Relaxed structures: P4/nmm BiOF(001) on I-42m Cu2ZnGeS4(001)

2 cells of BiOF(001) on 1 of Cu2ZnGeS4(001), with [1-10] along [100]; the film is strained by −0.2% and −0.2% in the plane and +0.5% along its normal. The learned potential PET-MAD placed the film on the substrate, for up to three pairs of terminations. DFT then relaxed up to 6 Å on each side of the interface, with the rest of the substrate held and the rest of the film rigid, and the same atoms of each slab alone.

The interface (12 Bi, 10 Cu, 12 F, 5 Ge, 12 O, 20 S and 5 Zn atoms), relaxed in r2SCAN+rVV10:
76
Lattice="5.2623 0 0 0 5.2623 0 0 0 57.6" pbc="T T F"
Cu 2.623 0.004 7.109
S 1.218 1.538 7.367
S 4.032 3.737 7.366
Zn 5.259 0.003 8.699
Ge 2.628 2.635 8.744
S 3.899 1.348 10.097
S 1.359 3.926 10.097
Cu 2.632 0.003 11.4
Cu 0.004 2.632 11.374
S 1.276 1.276 12.694
S 3.986 3.986 12.694
Ge 0 0 14.039
Zn 2.631 2.631 14.039
S 3.986 1.276 15.385
S 1.276 3.986 15.385
Cu 2.631 0 16.684
Cu 0 2.631 16.684
S 1.355 1.355 17.984
S 3.907 3.907 17.984
Zn 0 0 19.329
Ge 2.631 2.631 19.329
S 3.907 1.355 20.675
S 1.355 3.907 20.675
Cu 2.631 0 21.974
Cu 0 2.631 21.974
S 1.276 1.276 23.274
S 3.986 3.986 23.274
Ge 0 0 24.619
Zn 2.631 2.631 24.619
S 3.986 1.276 25.965
S 1.276 3.986 25.965
Cu 2.629 0.002 27.252
Cu 0.004 2.627 27.274
S 1.362 1.342 28.56
S 3.901 3.92 28.553
Ge 2.633 2.639 29.901
Zn 5.251 5.261 29.936
S 4.009 1.487 31.267
S 1.21 3.726 31.27
Cu 2.471 0.096 31.796
F 1.787 0.793 33.804
F 4.197 3.817 33.849
Bi 4.41 0.852 34.668
Bi 1.835 3.569 34.669
O 0.46 2.233 35.955
O 3.091 2.239 35.958
O 0.454 4.864 35.966
O 3.078 4.881 35.987
Bi 1.762 0.947 37.26
Bi 4.44 3.507 37.263
F 4.428 1.027 38.116
F 1.681 3.493 38.114
F 1.76 0.92 40.005
F 4.391 3.551 40.005
Bi 4.392 0.922 40.858
Bi 1.761 3.553 40.858
O 0.446 2.237 42.16
O 3.077 2.238 42.16
O 0.446 4.869 42.16
O 3.077 4.868 42.16
Bi 1.764 0.924 43.462
Bi 4.396 3.555 43.462
F 4.389 0.919 44.312
F 1.758 3.55 44.312
F 1.741 0.856 46.198
F 4.373 3.487 46.198
Bi 4.413 0.977 47.071
Bi 1.782 3.608 47.071
O 0.45 2.254 48.36
O 3.088 2.26 48.366
O 0.457 4.891 48.366
O 3.081 4.886 48.36
Bi 1.816 1.045 49.673
Bi 4.447 3.677 49.673
F 4.287 0.732 50.491
F 1.655 3.363 50.491

The strained slab of P4/nmm BiOF(001) alone (12 Bi, 12 F and 12 O atoms), relaxed in r2SCAN+rVV10:
36
Lattice="5.2623 0 0 0 5.2623 0 0 0 30.24" pbc="T T F"
F 1.958 1.14 6.805
F 4.168 3.35 6.803
Bi 4.327 0.98 7.624
Bi 1.833 3.475 7.615
O 0.444 2.235 8.911
O 0.441 4.867 8.896
O 3.074 4.863 8.912
O 3.076 2.232 8.957
Bi 1.708 0.863 10.216
Bi 4.446 3.6 10.216
F 4.505 0.804 11.079
F 1.64 3.671 11.078
F 1.764 0.919 12.982
F 4.396 3.55 12.982
Bi 4.397 0.921 13.834
Bi 1.766 3.552 13.834
O 0.45 2.235 15.137
O 3.081 2.236 15.137
O 0.45 4.867 15.137
O 3.081 4.867 15.137
Bi 1.769 0.923 16.438
Bi 4.4 3.554 16.438
F 4.393 0.917 17.289
F 1.762 3.549 17.289
F 1.746 0.855 19.175
F 4.377 3.486 19.175
Bi 4.417 0.976 20.048
Bi 1.786 3.607 20.048
O 0.454 2.253 21.337
O 3.092 2.259 21.343
O 0.461 4.89 21.343
O 3.086 4.884 21.337
Bi 1.82 1.044 22.65
Bi 4.451 3.675 22.65
F 4.291 0.73 23.468
F 1.66 3.362 23.468
